Relaxed point defects in Zr3N4 (I-43d)

Each is one defect in a periodic cell, named by the atoms that it adds and removes. Nearby atoms may have rearranged, and its site needn't be the most stable one. Unless it was free, the lattice is the bulk crystal's, which may come from another functional.

One interstitial Na atom (N40NaZr30), relaxed in r2SCAN with the lattice free:
71
Lattice="7.0505 -0.0034 -6.8043 0.0797 -6.8539 -6.7266 -3.4333 3.4878 -10.1106" pbc="T T T"
Zr 3.682 -1.708 -21.218
N 4.008 -3.78 -20.645
N 2.347 -2.012 -18.997
Zr 2.759 0.135 -18.651
Zr 4.566 -3.373 -18.599
N -0.106 -3.055 -17.323
N 0.573 -0.332 -17.263
Zr 1.903 -2.445 -16.948
N 4.036 -2.913 -16.495
N 3.21 -0.311 -16.539
N -2.627 -3.03 -16.333
Zr 3.464 -5.053 -16.157
Zr 3.627 1.867 -16.058
N 5.415 -5.438 -15.641
N 1.404 -4.763 -15.572
N 1.418 2.203 -15.635
Zr -0.692 -3.393 -15.246
Zr 1.116 0.061 -15.156
N 1.477 -2.077 -14.812
N -1.139 -1.233 -14.746
Zr 3.579 -1.681 -14.396
N 3.177 0.438 -13.96
N 3.947 -3.784 -13.878
Zr 4.971 -6.067 -13.46
Zr 1.864 -4.224 -13.493
Zr -1.577 0.655 -13.524
Zr 1.844 2.662 -13.532
N -0.279 -3.803 -13.096
N 0.595 0.447 -13.058
N -0.281 3.063 -13.131
Zr 0.132 -1.719 -12.614
N 2.265 -2.107 -12.206
N -2.011 -1.282 -12.234
N 4.909 -1.246 -12.203
Zr 2.753 -0.034 -11.875
Zr 4.478 -3.344 -11.807
N 4.941 1.362 -11.499
N 4.927 -5.497 -11.418
N 2.258 -4.716 -11.412
N -1.986 1.259 -11.417
N 2.302 2.15 -11.432
Zr 0.118 -5.082 -10.998
Zr 0.269 1.632 -10.946
N 6.738 -3.047 -10.617
N -0.346 -3.014 -10.497
N 0.5 -0.446 -10.481
Zr 1.819 -2.608 -10.095
Zr -1.714 -0.684 -10.134
Zr 5.303 -0.599 -10.07
N 3.16 -0.38 -9.751
N 4.036 -2.97 -9.714
Zr 3.654 -5.07 -9.346
N 1.589 -4.738 -8.851
N -1.309 1.341 -8.832
Zr -1.054 -3.272 -8.488
Zr 0.954 -0.047 -8.367
N 1.465 -2.103 -8.038
N -1.311 -1.236 -7.996
N 5.736 -1.234 -8.046
Na -0.006 -5.464 -7.73
Zr 3.592 -1.748 -7.647
N 2.979 0.375 -7.13
Zr -1.692 0.832 -6.764
Zr 1.919 -4.103 -6.704
N -0.346 -3.783 -6.405
N 0.412 0.389 -6.299
Zr -0.035 -1.744 -5.79
N 2.163 -2.158 -5.457
Zr 2.452 -0.054 -5.02
N 0.468 -0.32 -3.729
Zr 1.417 -0.215 -1.8
